Relaxed surfaces of Sc2SbS (Pnma)

Miller indices refer to the conventional cell with roughly a = 6.7 Å, b = 4.0 Å, c = 13.2 Å. A slab's termination, or an adsorbate's site, needn't be the most stable one. Unless it was free, the lattice is the bulk crystal's, which may come from another functional.

A (111) slab with O added as an adsorbate (OS12Sb12Sc24), relaxed in RPBE with the first 26 atoms held:
49
Lattice="7.8864 0 0 2.0747 13.785 0 0 0 27.21" pbc="T T F"
Sc 1.485 5.179 6.733
Sb 6.928 6.296 7.345
S 3.168 6.709 7.537
Sc 4.538 4.478 8.085
S 5.983 2.401 8.254
Sb 2.031 2.868 8.261
Sc 7.804 0.835 9.227
Sc 1.176 7.464 9.18
Sc 5.008 7.615 9.191
Sc 4.089 0.939 9.32
Sc 7.441 4.229 9.54
Sb 4.099 12.6 9.485
S 7.982 13.005 9.763
Sc 9.55 11.102 10.21
S 3.022 8.824 10.352
Sb 7.115 9.292 10.419
Sb 4.947 5.258 10.875
S 1.053 5.737 10.998
Sc 2.458 3.596 11.295
Sc 4.631 10.405 11.541
S 3.998 1.642 11.735
Sb 7.798 2.169 11.753
Sc 2.925 6.951 12.324
Sc 7.946 13.734 12.34
Sc 2.015 0.051 12.37
Sc 7.036 6.834 12.386
Sb 2.176 11.613 12.959
S 5.964 12.144 12.97
Sc 5.328 3.368 13.159
Sc 7.513 10.183 13.367
S 8.92 8.047 13.719
Sb 5.019 8.545 13.872
Sb 2.838 4.479 14.297
S 6.908 4.969 14.357
Sc 8.28 2.679 14.509
S 1.955 0.754 14.947
Sb 5.843 1.17 15.218
Sc 2.549 9.534 15.209
Sc 5.866 12.81 15.399
Sc 4.876 6.237 15.549
Sc 8.792 6.323 15.529
Sc 2.127 12.928 15.505
Sb 7.928 10.856 16.28
S 3.956 11.395 16.533
S 6.821 7 17.06
Sc 5.378 9.339 17.267
Sb 2.886 7.535 17.435
Sc 8.122 8.723 18.268
O 6.446 9.389 18.866
